Relaxed structures from a DFT study of an adlayer of HCOO on Co(0001)

They can include metastable forms and reference structures, such as a clean host or a free molecule. Learned potentials proposed many of the starting structures, and made any amorphous part.

A slab (C9Co64H9O18, net moment 107.6 μB), relaxed in rev-vdW-DF2 with the first 32 atoms held:
100
Lattice="9.913 0 0 -4.9565 8.5849 0 0 0 22.5" pbc="T T F"
Co 0 1.431 6
Co 2.478 1.431 6
Co 4.957 1.431 6
Co 7.435 1.431 6
Co -1.239 3.577 6
Co 1.239 3.577 6
Co 3.717 3.577 6
Co 6.196 3.577 6
Co -2.478 5.723 6
Co 0 5.723 6
Co 2.478 5.723 6
Co 4.957 5.723 6
Co -3.717 7.87 6
Co -1.239 7.87 6
Co 1.239 7.87 6
Co 3.717 7.87 6
Co 1.239 0.715 8.001
Co 3.717 0.715 8.001
Co 6.196 0.715 8.001
Co 8.674 0.715 8.001
Co 0 2.862 8.001
Co 2.478 2.862 8.001
Co 4.957 2.862 8.001
Co 7.435 2.862 8.001
Co -1.239 5.008 8.001
Co 1.239 5.008 8.001
Co 3.717 5.008 8.001
Co 6.196 5.008 8.001
Co -2.478 7.154 8.001
Co 0 7.154 8.001
Co 2.478 7.154 8.001
Co 4.957 7.154 8.001
Co 3.707 7.873 9.95
Co 2.488 1.421 10.039
Co 7.417 1.442 10.03
Co 0.006 1.452 9.984
Co -1.241 3.588 10.04
Co 1.24 3.586 10.029
Co 3.705 3.583 10.041
Co 6.197 3.571 10.038
Co -2.484 5.725 10.041
Co 2.481 5.713 10.031
Co 4.934 5.691 10.024
Co -3.713 7.876 9.991
Co 4.956 1.42 10.065
Co 0.005 5.748 10.066
Co -1.222 7.866 10.076
Co 1.225 7.872 10.091
Co 1.192 0.705 11.921
Co 8.704 0.712 11.865
Co 2.554 7.148 11.913
Co 4.937 7.147 11.855
Co 2.461 2.808 11.979
Co 0.012 2.883 11.96
Co 4.935 2.882 11.966
Co -1.227 5.037 11.976
Co 1.261 4.995 11.988
Co 6.197 5.002 12.028
Co -2.533 7.143 11.998
Co 3.698 0.738 12.098
Co 6.258 0.717 12.085
Co 7.473 2.896 12.05
Co 3.691 4.954 12.155
Co 0.083 7.139 12.211
O 5.947 6.566 13.386
O 7.856 1.357 13.478
O 5.079 1.607 13.456
O -1.47 7.88 13.456
O 6.618 3.854 13.67
O 2.95 7.233 13.829
O 1.149 0.592 13.874
O 2.555 2.328 13.888
O -0.022 3.004 13.923
O 1.221 4.86 13.936
O 3.974 4.799 13.965
O -1.477 5.085 13.976
O 0.765 7.388 14.115
C -2.417 4.395 14.44
C 1.81 1.488 14.474
C 0.554 3.966 14.514
C 1.935 7.292 14.571
C 5.667 6.709 14.725
H 9.2 0.592 14.822
C 8.338 1.269 14.759
C 5.27 1.686 14.841
C -1.391 7.731 14.83
H 4.699 7.186 14.897
H -1.284 6.689 15.125
H 5.709 0.761 15.219
C 3.479 4.664 15.195
H 3.01 3.69 15.375
O 5.01 2.638 15.509
H 7.416 4.175 15.511
O 3.48 0.083 15.586
H 1.712 1.556 15.569
H 0.495 3.999 15.617
O -3.5 6.324 15.59
O 7.848 1.839 15.702
H 2.086 7.285 15.664
O 3.557 5.522 16.057

A slab (C9Co64H9O18, net moment 107.7 μB), relaxed in rev-vdW-DF2 with the first 32 atoms held:
100
Lattice="9.913 0 0 -4.9565 8.5849 0 0 0 22.5" pbc="T T F"
Co 0 1.431 6
Co 2.478 1.431 6
Co 4.957 1.431 6
Co 7.435 1.431 6
Co -1.239 3.577 6
Co 1.239 3.577 6
Co 3.717 3.577 6
Co 6.196 3.577 6
Co -2.478 5.723 6
Co 0 5.723 6
Co 2.478 5.723 6
Co 4.957 5.723 6
Co -3.717 7.87 6
Co -1.239 7.87 6
Co 1.239 7.87 6
Co 3.717 7.87 6
Co 1.239 0.715 8.001
Co 3.717 0.715 8.001
Co 6.196 0.715 8.001
Co 8.674 0.715 8.001
Co 0 2.862 8.001
Co 2.478 2.862 8.001
Co 4.957 2.862 8.001
Co 7.435 2.862 8.001
Co -1.239 5.008 8.001
Co 1.239 5.008 8.001
Co 3.717 5.008 8.001
Co 6.196 5.008 8.001
Co -2.478 7.154 8.001
Co 0 7.154 8.001
Co 2.478 7.154 8.001
Co 4.957 7.154 8.001
Co 4.945 5.711 9.95
Co 0.014 1.436 10.006
Co 2.483 1.41 10.05
Co 1.23 3.578 10.021
Co -2.44 5.719 9.997
Co 0.011 5.741 10.047
Co 2.476 5.725 9.988
Co -3.707 7.849 10.003
Co 3.694 7.889 9.954
Co 7.405 1.457 10.078
Co -1.249 3.563 10.062
Co 3.716 3.559 10.051
Co 6.185 3.558 10.077
Co -1.234 7.888 10.09
Co 1.214 7.902 10.074
Co 4.954 1.44 10.162
Co 6.207 5.098 11.842
Co 4.857 7.147 11.818
Co 8.669 0.732 11.893
Co 1.283 4.995 11.947
Co 3.703 5.026 11.928
Co 2.477 7.158 11.91
Co 1.186 0.61 11.958
Co 0.03 2.819 11.992
Co 2.429 2.806 11.955
Co -1.157 4.994 11.978
Co -2.485 7.095 12.018
Co 0.009 7.129 12.092
Co 6.219 0.748 12.239
Co 3.665 0.761 12.156
Co 4.913 2.995 12.219
Co 7.446 2.972 12.178
O 7.804 1.405 13.52
O 1.45 7.605 13.514
O -1.391 7.854 13.51
O 4.986 1.611 13.591
O 4.12 4.436 13.658
O -3.385 5.867 13.7
O 4.327 7.25 13.676
O 1.016 0.137 13.88
O 2.401 2.384 13.857
O 1.331 4.981 13.912
O -0.897 5.083 13.95
O 0.18 2.593 13.97
O 6.782 3.679 13.96
C 6.693 4.842 14.429
C 5.155 7.901 14.38
C 1.312 2.346 14.489
C 0.222 4.967 14.517
C 1.696 7.246 14.813
C 8.05 1.534 14.858
C -1.64 7.771 14.866
C 5.13 1.598 14.966
C 3.803 4.575 14.968
H 2.721 6.905 14.976
H 7.986 2.569 15.206
H -1.674 6.729 15.202
H 5.445 0.615 15.331
H 3.049 3.864 15.317
H 6.708 4.969 15.524
H 5.171 7.728 15.464
O 3.141 0.139 15.576
O 8.25 0.59 15.589
H 1.357 2.133 15.572
H 0.236 4.893 15.618
O 4.979 2.556 15.675
O 4.299 5.418 15.686
O 0.835 7.298 15.666

A slab (C10Co64H10O20, net moment 107.8 μB), relaxed in rev-vdW-DF2 with the first 32 atoms held:
104
Lattice="9.913 0 0 -4.9565 8.5849 0 0 0 22.5" pbc="T T F"
Co 0 1.431 6
Co 2.478 1.431 6
Co 4.957 1.431 6
Co 7.435 1.431 6
Co -1.239 3.577 6
Co 1.239 3.577 6
Co 3.717 3.577 6
Co 6.196 3.577 6
Co -2.478 5.723 6
Co 0 5.723 6
Co 2.478 5.723 6
Co 4.957 5.723 6
Co -3.717 7.87 6
Co -1.239 7.87 6
Co 1.239 7.87 6
Co 3.717 7.87 6
Co 1.239 0.715 8.001
Co 3.717 0.715 8.001
Co 6.196 0.715 8.001
Co 8.674 0.715 8.001
Co 0 2.862 8.001
Co 2.478 2.862 8.001
Co 4.957 2.862 8.001
Co 7.435 2.862 8.001
Co -1.239 5.008 8.001
Co 1.239 5.008 8.001
Co 3.717 5.008 8.001
Co 6.196 5.008 8.001
Co -2.478 7.154 8.001
Co 0 7.154 8.001
Co 2.478 7.154 8.001
Co 4.957 7.154 8.001
Co -0.023 1.429 10.039
Co 2.474 1.42 10.022
Co 4.974 1.417 10.049
Co -1.231 3.579 10.017
Co 1.237 3.568 10.019
Co 3.711 3.576 10.02
Co 6.204 3.567 9.987
Co -2.469 5.729 10.024
Co 2.478 5.735 9.999
Co 4.941 5.713 10.008
Co 0.007 5.75 10.047
Co -3.715 7.874 10.017
Co 3.7 7.893 10
Co 7.425 1.414 10.076
Co -1.223 7.86 10.071
Co 1.214 7.882 10.102
Co 4.979 2.89 11.925
Co 1.278 4.976 11.926
Co 6.189 5.026 11.932
Co 2.514 7.166 11.939
Co 4.937 7.153 11.907
Co 1.211 0.697 11.954
Co 3.722 0.768 12.005
Co 2.49 2.8 11.97
Co 0.014 2.866 11.986
Co 7.443 2.915 11.95
Co -1.219 5.018 11.954
Co 3.707 4.993 11.979
Co -2.531 7.128 12.022
Co 8.68 0.739 12.143
Co 6.206 0.761 12.232
Co 0.08 7.102 12.243
O 5.981 6.431 13.395
O -1.392 7.964 13.377
O 5.025 3.053 13.789
O 7.437 3.141 13.845
O 1.462 4.695 13.793
O 2.765 7.082 13.821
O 1.324 0.529 13.909
O 8.739 0.744 13.94
O 2.685 2.285 13.853
O 0.117 2.954 13.943
O 3.878 4.926 13.925
O -1.441 5.11 13.882
O 6.034 0.856 14.031
O 0.589 6.893 14.172
C 1.962 1.449 14.484
C 0.777 3.895 14.472
C 4.431 3.932 14.466
C -2.006 4.126 14.459
C 1.784 6.854 14.579
C 5.646 6.529 14.753
C -1.412 7.773 14.781
H 4.825 7.239 14.943
H -1.655 6.738 15.023
C 8.801 0.899 15.243
C 6.06 1.032 15.351
O 3.697 0.095 15.548
H 1.912 1.555 15.579
H 8.704 1.946 15.573
H 4.424 3.828 15.562
H 0.8 4.021 15.57
H -2.069 4.123 15.557
O 6.225 5.889 15.588
H 1.979 6.639 15.644
H 6.073 0.071 15.901
O 6.106 2.081 15.959
O 3.978 8.572 16.045
O 2.617 3.331 16.983
O 1.435 5.165 17.25
C 2.249 4.308 17.695
H 2.651 4.415 18.726

A slab (C10Co64H10O20, net moment 108 μB), relaxed in rev-vdW-DF2 with the first 32 atoms held:
104
Lattice="9.913 0 0 -4.9565 8.5849 0 0 0 22.5" pbc="T T F"
Co 0 1.431 6
Co 2.478 1.431 6
Co 4.957 1.431 6
Co 7.435 1.431 6
Co -1.239 3.577 6
Co 1.239 3.577 6
Co 3.717 3.577 6
Co 6.196 3.577 6
Co -2.478 5.723 6
Co 0 5.723 6
Co 2.478 5.723 6
Co 4.957 5.723 6
Co -3.717 7.87 6
Co -1.239 7.87 6
Co 1.239 7.87 6
Co 3.717 7.87 6
Co 1.239 0.715 8.001
Co 3.717 0.715 8.001
Co 6.196 0.715 8.001
Co 8.674 0.715 8.001
Co 0 2.862 8.001
Co 2.478 2.862 8.001
Co 4.957 2.862 8.001
Co 7.435 2.862 8.001
Co -1.239 5.008 8.001
Co 1.239 5.008 8.001
Co 3.717 5.008 8.001
Co 6.196 5.008 8.001
Co -2.478 7.154 8.001
Co 0 7.154 8.001
Co 2.478 7.154 8.001
Co 4.957 7.154 8.001
Co -0.037 1.433 10.031
Co 2.479 1.414 10.013
Co -1.24 3.576 10.023
Co 1.225 3.576 10.006
Co 3.722 3.587 10.027
Co 6.206 3.563 9.999
Co -2.464 5.724 10.02
Co 2.482 5.734 10.014
Co 4.94 5.706 10.002
Co -3.711 7.866 9.986
Co 3.695 7.899 10.005
Co 4.959 1.423 10.065
Co 7.425 1.419 10.075
Co 0.006 5.747 10.057
Co -1.214 7.871 10.068
Co 1.217 7.873 10.093
Co 1.187 0.677 11.89
Co 2.466 2.838 11.912
Co 1.288 4.971 11.943
Co 6.195 5.032 11.925
Co 4.948 7.149 11.874
Co 0.002 2.86 11.983
Co 4.974 2.896 11.99
Co 7.432 2.903 11.988
Co -1.222 4.997 11.956
Co -2.508 7.132 11.994
Co 2.522 7.162 11.96
Co 6.216 0.732 12.113
Co 3.692 0.807 12.083
Co 3.723 4.991 12.056
Co 8.678 0.74 12.226
Co 0.081 7.08 12.243
O 6.049 6.486 13.353
O -1.374 7.917 13.378
O 2.73 2.057 13.673
O 1.252 0.433 13.839
O 4.922 2.973 13.785
O 1.552 4.616 13.831
O 2.755 7.08 13.848
O 5.975 0.743 13.904
O 7.373 3.137 13.941
O 4.048 5.025 13.892
O -1.423 5.068 13.88
O 8.688 0.756 14.022
O 0.143 2.918 13.954
O 0.585 6.802 14.18
C 1.938 1.328 14.374
C 0.852 3.817 14.492
C -2.014 4.13 14.495
C 4.578 3.998 14.579
C 1.774 6.833 14.601
C 5.637 6.664 14.678
H 4.74 7.281 14.766
C -1.398 7.719 14.78
H -1.598 6.677 15.017
C 5.954 0.992 15.2
H 5.444 4.308 15.198
C 8.898 1.044 15.303
H 1.894 1.493 15.457
H 5.328 1.844 15.49
O 3.646 0.047 15.551
H 8.398 1.968 15.628
O 3.578 3.521 15.591
H 0.898 3.873 15.596
H -2.054 4.196 15.597
O 6.259 6.189 15.595
H 1.967 6.626 15.662
O 6.562 0.324 16.023
O 9.567 0.375 16.066
C 3.408 4.338 16.652
H 4.23 5.066 16.825
O 2.417 4.255 17.34

A slab (C10Co64H10O20, net moment 107.6 μB), relaxed in rev-vdW-DF2 with the first 32 atoms held:
104
Lattice="9.913 0 0 -4.9565 8.5849 0 0 0 22.5" pbc="T T F"
Co 0 1.431 6
Co 2.478 1.431 6
Co 4.957 1.431 6
Co 7.435 1.431 6
Co -1.239 3.577 6
Co 1.239 3.577 6
Co 3.717 3.577 6
Co 6.196 3.577 6
Co -2.478 5.723 6
Co 0 5.723 6
Co 2.478 5.723 6
Co 4.957 5.723 6
Co -3.717 7.87 6
Co -1.239 7.87 6
Co 1.239 7.87 6
Co 3.717 7.87 6
Co 1.239 0.715 8.001
Co 3.717 0.715 8.001
Co 6.196 0.715 8.001
Co 8.674 0.715 8.001
Co 0 2.862 8.001
Co 2.478 2.862 8.001
Co 4.957 2.862 8.001
Co 7.435 2.862 8.001
Co -1.239 5.008 8.001
Co 1.239 5.008 8.001
Co 3.717 5.008 8.001
Co 6.196 5.008 8.001
Co -2.478 7.154 8.001
Co 0 7.154 8.001
Co 2.478 7.154 8.001
Co 4.957 7.154 8.001
Co -0.01 1.442 10.012
Co 2.464 1.435 10.014
Co 4.974 1.411 10.007
Co 7.431 1.42 10.03
Co -1.228 3.575 10.031
Co 1.239 3.575 10.029
Co 3.715 3.585 9.977
Co 6.216 3.579 10
Co -2.482 5.711 10.044
Co -0.014 5.723 10.024
Co 2.46 5.734 10.02
Co -1.248 7.856 10.014
Co 4.971 5.742 10.074
Co -3.755 7.882 10.06
Co 1.236 7.876 10.073
Co 3.711 7.852 10.091
Co 3.708 0.756 11.933
Co 4.971 2.901 11.869
Co 1.205 4.994 11.947
Co 3.668 5.022 11.913
Co 8.699 0.746 11.951
Co 1.255 0.765 11.962
Co 0.035 2.871 12.014
Co 2.519 2.881 11.954
Co 7.485 2.854 11.951
Co -1.264 4.985 11.986
Co -2.578 7.119 11.984
Co 0 7.103 12.037
Co 6.243 0.761 12.084
Co 6.158 4.998 12.073
Co 2.46 7.107 12.106
Co 4.867 7.219 12.383
O -1.303 7.877 13.064
O -3.654 6.412 13.536
O 1.292 7.881 13.511
O 5.11 1.634 13.609
O 3.576 5.983 13.605
O 9.082 0.08 13.692
O 5.209 3.831 13.718
O 1.677 0.737 13.882
O 2.761 2.68 13.918
O 7.541 2.862 13.907
O -1.567 4.953 13.94
O 1.167 5.045 13.89
O 0.217 3.021 13.999
C 5.202 2.706 14.303
C 2.25 1.669 14.492
C -2.004 3.913 14.51
C 0.704 4.063 14.526
H 3.412 4.343 14.829
C 3.479 5.431 14.862
C -3.432 6.562 14.892
C 1.35 7.811 14.896
C 9.232 0.52 14.95
H 8.761 1.5 15.09
H -3.035 7.561 15.101
H 2.173 7.172 15.213
O 6.509 0.519 15.431
H 5.231 2.641 15.401
O 0.178 7.159 15.441
H 2.324 1.6 15.589
H -2.073 3.907 15.611
H 0.736 4.119 15.631
O 6.268 5.691 15.692
O 4.825 8.485 15.834
O 3.433 6.069 15.885
C -0.777 7.761 16.186
O 4.023 0.357 16.388
H -1.411 6.962 16.617
C 6.929 0.617 16.732
O 7.112 1.702 17.213
H 2.128 8.23 17.241

A slab (C10Co64H10O20, net moment 108.5 μB), relaxed in rev-vdW-DF2 with the first 32 atoms held:
104
Lattice="9.913 0 0 -4.9565 8.5849 0 0 0 22.5" pbc="T T F"
Co 0 1.431 6
Co 2.478 1.431 6
Co 4.957 1.431 6
Co 7.435 1.431 6
Co -1.239 3.577 6
Co 1.239 3.577 6
Co 3.717 3.577 6
Co 6.196 3.577 6
Co -2.478 5.723 6
Co 0 5.723 6
Co 2.478 5.723 6
Co 4.957 5.723 6
Co -3.717 7.87 6
Co -1.239 7.87 6
Co 1.239 7.87 6
Co 3.717 7.87 6
Co 1.239 0.715 8.001
Co 3.717 0.715 8.001
Co 6.196 0.715 8.001
Co 8.674 0.715 8.001
Co 0 2.862 8.001
Co 2.478 2.862 8.001
Co 4.957 2.862 8.001
Co 7.435 2.862 8.001
Co -1.239 5.008 8.001
Co 1.239 5.008 8.001
Co 3.717 5.008 8.001
Co 6.196 5.008 8.001
Co -2.478 7.154 8.001
Co 0 7.154 8.001
Co 2.478 7.154 8.001
Co 4.957 7.154 8.001
Co 2.471 1.427 10.004
Co 4.967 1.437 10.006
Co 7.429 1.456 9.991
Co 1.214 3.572 10.004
Co 3.713 3.565 10.022
Co -2.501 5.709 10.019
Co 0.024 5.729 10.045
Co 2.495 5.71 10.016
Co 4.972 5.731 10.03
Co -1.204 7.848 10.019
Co 1.256 7.859 10.035
Co 3.717 7.88 10.011
Co 0.006 1.46 10.058
Co -1.261 3.579 10.054
Co 6.157 3.607 10.083
Co -3.717 7.885 10.07
Co 3.693 0.683 11.896
Co 6.234 0.7 11.937
Co 8.647 0.719 11.929
Co 2.394 2.843 11.92
Co 3.821 4.964 11.946
Co -1.213 5.074 11.934
Co 4.855 2.764 12.022
Co 7.304 2.898 11.995
Co 1.302 4.975 11.953
Co 2.546 7.092 11.954
Co -2.437 7.174 11.962
Co 4.971 7.163 12.021
Co 1.247 0.76 12.116
Co -0.117 2.913 12.11
Co 0.059 7.174 12.129
O 6.283 6.207 13.18
O -0.119 0.216 13.433
O 2.714 0.001 13.528
O 0.7 8.506 13.581
O -0.708 5.969 13.699
O 7.143 3.538 13.799
O 2.287 2.701 13.855
O -0.617 2.808 13.925
O 2.887 6.98 13.868
O 4.512 2.515 14.038
O 1.267 4.982 13.955
O 4.026 5.071 13.962
C 0.257 5.502 14.447
C 3.32 2.678 14.545
C 3.44 6.079 14.528
C -3.475 6.254 14.51
C -1.631 3.368 14.608
C -0.122 0.505 14.804
Co 5.574 4.005 14.845
C -1.88 8.423 14.835
C 6.064 0.032 14.864
H -2.552 5.768 14.865
H -1.262 7.534 14.995
H 0.826 0.963 15.122
H 6.636 0.951 15.052
H -1.367 4.323 15.085
O 5.682 6.817 15.285
O 8.857 0.262 15.509
H 0.141 5.564 15.537
H 3.256 2.822 15.633
H 3.408 6.115 15.626
O 2.759 0.59 15.726
O 7.798 2.577 15.726
O 0.832 7.805 15.721
O 5.126 4.093 16.662
C -1.295 2.598 16.823
O -0.214 3.124 16.857
O -2.794 5.004 17.197
C 5.978 4.665 17.487
H 8.127 2.053 17.648
H 5.56 4.8 18.506
